Relaxed surfaces of AgZr7Ga2 (P4/mmm)

Miller indices refer to the conventional cell with roughly a = 4.3 Å, c = 21.4 Å. A slab's termination, or an adsorbate's site, needn't be the most stable one. Unless it was free, the lattice is the bulk crystal's, which may come from another functional.

A (001) slab (2 Ag, 4 Ga and 14 Zr atoms), relaxed in PBEsol with the first 12 atoms held:
20
Lattice="4.2829 0 0 0 4.2829 0 0 0 34.2958" pbc="T T F"
Ga 0 0 11.709
Zr 2.141 2.141 11.75
Zr 2.141 0 13.916
Zr 0 2.141 13.916
Ga 0 0 16.055
Zr 2.141 2.141 16.056
Zr 2.141 0 18.212
Zr 0 2.141 18.212
Ga 0 0 20.368
Zr 2.141 2.141 20.367
Zr 2.141 0 22.508
Zr 0 2.141 22.508
Ag 0 0 7.569
Ag 2.141 2.141 7.561
Zr 2.141 0 9.633
Zr 0 2.141 9.633
Ga 0 0 24.712
Zr 2.141 2.141 24.684
Zr 2.141 0 26.758
Zr 0 2.141 26.758

A (115) slab (10 Ag, 20 Ga and 70 Zr atoms), relaxed in PBEsol:
100
Lattice="6.0569 0 0 3.0284 26.2347 0 0 0 24.9797" pbc="T T F"
Ga 6.057 3.441 7.531
Ga 3.028 8.743 7.546
Ga 6.057 14.007 7.547
Zr 1.527 0.913 7.61
Zr 4.53 0.913 7.61
Zr 3.028 3.407 7.596
Zr 1.452 6.118 7.608
Zr 4.605 6.118 7.608
Zr 6.057 8.681 7.602
Zr 1.567 11.398 7.585
Zr 4.49 11.398 7.585
Zr 3.028 13.951 7.611
Zr 4.601 16.658 7.609
Zr 7.513 16.658 7.609
Zr 6.057 19.235 7.576
Ga 3.028 19.351 7.616
Zr 4.517 21.908 7.645
Zr 7.597 21.908 7.645
Ag 3.028 24.507 7.618
Ag 6.057 24.507 7.634
Ga 3.028 1.706 9.989
Zr 1.533 4.363 10.029
Zr 4.524 4.363 10.029
Zr 3.028 6.969 10.016
Ga 6.057 6.985 9.99
Zr 1.497 9.631 10.028
Zr 4.56 9.631 10.028
Zr 6.057 12.224 10.016
Ga 3.028 12.25 9.981
Zr 4.523 14.891 10.025
Zr 7.59 14.891 10.025
Zr 3.028 17.495 10.047
Ga 6.057 17.546 10.017
Zr 4.557 20.121 10.034
Zr 7.557 20.121 10.034
Ag 3.028 22.722 10.042
Ag 6.057 22.714 10.047
Zr 4.543 25.363 10.042
Zr 7.571 25.363 10.042
Zr 6.057 1.702 10.053
Zr 1.514 2.62 12.507
Zr 4.543 2.62 12.507
Ga 3.028 5.244 12.489
Zr 6.057 5.239 12.491
Zr 1.514 7.873 12.49
Zr 4.543 7.873 12.49
Zr 3.028 10.508 12.489
Ga 6.057 10.503 12.491
Zr 4.543 13.126 12.473
Zr 7.571 13.126 12.473
Ga 3.028 15.802 12.506
Zr 6.057 15.758 12.491
Zr 4.546 18.378 12.496
Zr 7.568 18.378 12.496
Ag 3.028 20.991 12.49
Ag 6.057 20.991 12.49
Zr 4.546 23.603 12.483
Zr 7.568 23.603 12.483
Ga 3.028 26.179 12.473
Zr 6.057 26.224 12.488
Zr 3.028 14.045 14.926
Zr 4.543 16.619 14.938
Zr 7.571 16.619 14.938
Ag 3.028 19.26 14.937
Ag 6.057 19.268 14.932
Zr 4.557 21.861 14.946
Zr 7.557 21.861 14.946
Zr 3.028 24.486 14.932
Zr 1.495 0.856 14.954
Zr 4.562 0.856 14.954
Zr 3.028 3.523 14.963
Ga 6.057 3.496 14.998
Zr 1.532 6.116 14.952
Zr 4.525 6.116 14.952
Ga 3.028 8.762 14.989
Zr 6.057 8.778 14.963
Zr 1.495 11.384 14.951
Zr 4.562 11.384 14.951
Ga 6.057 14.041 14.991
Ga 6.057 24.435 14.963
Ag 6.057 17.475 17.345
Zr 4.517 20.074 17.335
Zr 7.597 20.074 17.335
Ga 3.028 1.74 17.433
Zr 6.057 1.796 17.369
Zr 1.461 4.349 17.394
Zr 4.596 4.349 17.394
Ga 6.057 7.004 17.434
Zr 3.028 7.066 17.377
Zr 1.576 9.629 17.372
Zr 4.48 9.629 17.372
Ga 3.028 12.306 17.449
Zr 6.057 12.34 17.384
Zr 4.555 14.834 17.37
Zr 7.558 14.834 17.37
Ag 3.028 17.475 17.361
Ga 3.028 22.631 17.364
Zr 6.057 22.746 17.404
Zr 4.601 25.324 17.371
Zr 7.513 25.324 17.371

A (100) slab (6 Ag, 12 Ga and 42 Zr atoms), relaxed in PBEsol with the first 20 atoms held:
60
Lattice="4.2829 0 0 0 21.4236 0 0 0 25.7072" pbc="T T F"
Ag 0 0 11.783
Zr 2.141 2.128 11.783
Ga 0 4.209 11.783
Zr 2.141 6.416 11.783
Ga 0 8.555 11.783
Zr 2.141 10.712 11.783
Ga 0 12.868 11.783
Zr 2.141 15.008 11.783
Ga 0 17.215 11.783
Zr 2.141 19.296 11.783
Ag 2.141 0 13.924
Zr 0 2.128 13.924
Zr 2.141 4.25 13.924
Zr 0 6.416 13.924
Zr 2.141 8.556 13.924
Zr 0 10.712 13.924
Zr 2.141 12.867 13.924
Zr 0 15.008 13.924
Zr 2.141 17.173 13.924
Zr 0 19.296 13.924
Zr 2.141 10.712 7.442
Zr 2.141 2.304 7.482
Zr 2.141 6.439 7.456
Zr 2.141 14.984 7.456
Zr 2.141 19.12 7.482
Ag 0 0 7.62
Ga 0 4.255 7.612
Ga 0 8.559 7.594
Ga 0 12.865 7.594
Ga 0 17.169 7.612
Ag 2.141 0 9.54
Zr 0 2.129 9.625
Zr 2.141 4.289 9.631
Zr 0 6.439 9.599
Zr 2.141 8.571 9.605
Zr 0 10.712 9.593
Zr 2.141 12.853 9.605
Zr 0 14.985 9.599
Zr 2.141 17.134 9.631
Zr 0 19.294 9.625
Ag 0 0 16.078
Zr 2.141 2.166 16.076
Ga 0 4.227 16.111
Zr 2.141 6.416 16.089
Ga 0 8.56 16.117
Zr 2.141 10.712 16.095
Ga 0 12.864 16.117
Zr 2.141 15.008 16.089
Ga 0 17.197 16.111
Zr 2.141 19.258 16.076
Ag 2.141 0 18.052
Zr 2.141 4.303 18.137
Zr 0 6.419 18.14
Zr 0 10.712 18.145
Zr 0 15.004 18.14
Zr 2.141 17.121 18.137
Zr 0 2.144 18.177
Zr 2.141 8.563 18.159
Zr 2.141 12.861 18.159
Zr 0 19.279 18.177

A (201) slab (10 Ag, 20 Ga and 70 Zr atoms), relaxed in PBEsol with the first 38 atoms held:
100
Lattice="4.2829 0 0 0 43.0608 0 0 0 25.6541" pbc="T T F"
Ga 0 12.379 10.911
Zr 2.141 33.908 10.911
Zr 2.141 14.507 11.123
Zr 0 36.038 11.123
Ga 0 16.703 11.343
Zr 2.141 38.192 11.339
Zr 2.141 18.774 11.55
Zr 0 40.305 11.55
Ag 0 20.891 11.762
Ag 2.141 42.422 11.762
Zr 0 1.478 11.973
Zr 2.141 23.009 11.973
Zr 2.141 3.59 12.184
Ga 0 25.08 12.18
Zr 0 5.745 12.4
Zr 2.141 27.276 12.4
Zr 2.141 7.875 12.613
Ga 0 29.404 12.613
Zr 0 10.02 12.827
Zr 2.141 31.55 12.827
Zr 2.141 12.164 13.041
Ga 0 33.696 13.042
Zr 0 14.294 13.254
Zr 2.141 35.825 13.254
Zr 2.141 16.449 13.47
Ga 0 38.021 13.474
Zr 0 18.561 13.681
Zr 2.141 40.092 13.681
Ag 2.141 20.678 13.892
Ag 0 42.209 13.892
Zr 2.141 1.265 14.104
Zr 0 22.796 14.104
Ga 0 3.336 14.311
Zr 2.141 24.908 14.315
Zr 2.141 5.532 14.531
Zr 0 27.063 14.531
Ga 0 7.661 14.743
Zr 2.141 29.192 14.743
Ag 2.141 42.899 7.742
Zr 0 1.9 7.806
Zr 2.141 23.712 7.861
Zr 2.141 4.04 8.036
Ga 0 25.571 8.091
Zr 2.141 27.724 8.117
Zr 0 6.152 8.22
Zr 2.141 8.306 8.413
Ga 0 29.845 8.483
Zr 2.141 32.005 8.535
Zr 0 10.449 8.649
Zr 2.141 12.586 8.856
Ga 0 34.122 8.917
Zr 2.141 36.249 8.969
Zr 0 14.73 9.089
Zr 2.141 16.848 9.307
Ga 0 38.38 9.337
Zr 2.141 40.348 9.316
Zr 0 19.017 9.475
Ag 2.141 21.131 9.6
Ag 0 42.543 9.607
Zr 2.141 1.721 9.881
Zr 0 23.221 9.858
Ga 0 3.785 10.038
Zr 2.141 25.418 10.121
Zr 2.141 5.967 10.267
Zr 0 27.543 10.252
Ga 0 8.096 10.44
Zr 2.141 29.643 10.474
Zr 2.141 10.233 10.687
Zr 0 31.772 10.682
Zr 2.141 9.806 14.967
Zr 0 31.33 14.974
Ga 0 11.939 15.212
Zr 2.141 33.458 15.181
Zr 2.141 14.063 15.378
Zr 0 35.569 15.39
Ga 0 16.253 15.601
Zr 2.141 37.707 15.564
Zr 2.141 18.355 15.791
Zr 0 39.838 15.793
Ag 0 20.5 15.997
Ag 2.141 42.014 16.116
Zr 0 1.012 16.195
Zr 2.141 22.703 16.266
Ga 0 24.694 16.317
Zr 2.141 3.194 16.359
Zr 0 5.309 16.566
Zr 2.141 26.849 16.675
Ga 0 28.981 16.736
Zr 2.141 7.453 16.795
Zr 0 9.591 17.007
Zr 2.141 31.096 17.122
Zr 2.141 11.737 17.24
Ga 0 33.261 17.173
Zr 0 13.895 17.421
Zr 2.141 35.37 17.543
Zr 2.141 16.014 17.596
Ga 0 37.504 17.596
Zr 0 18.114 17.781
Zr 2.141 39.405 17.905
Ag 0 41.548 18.012
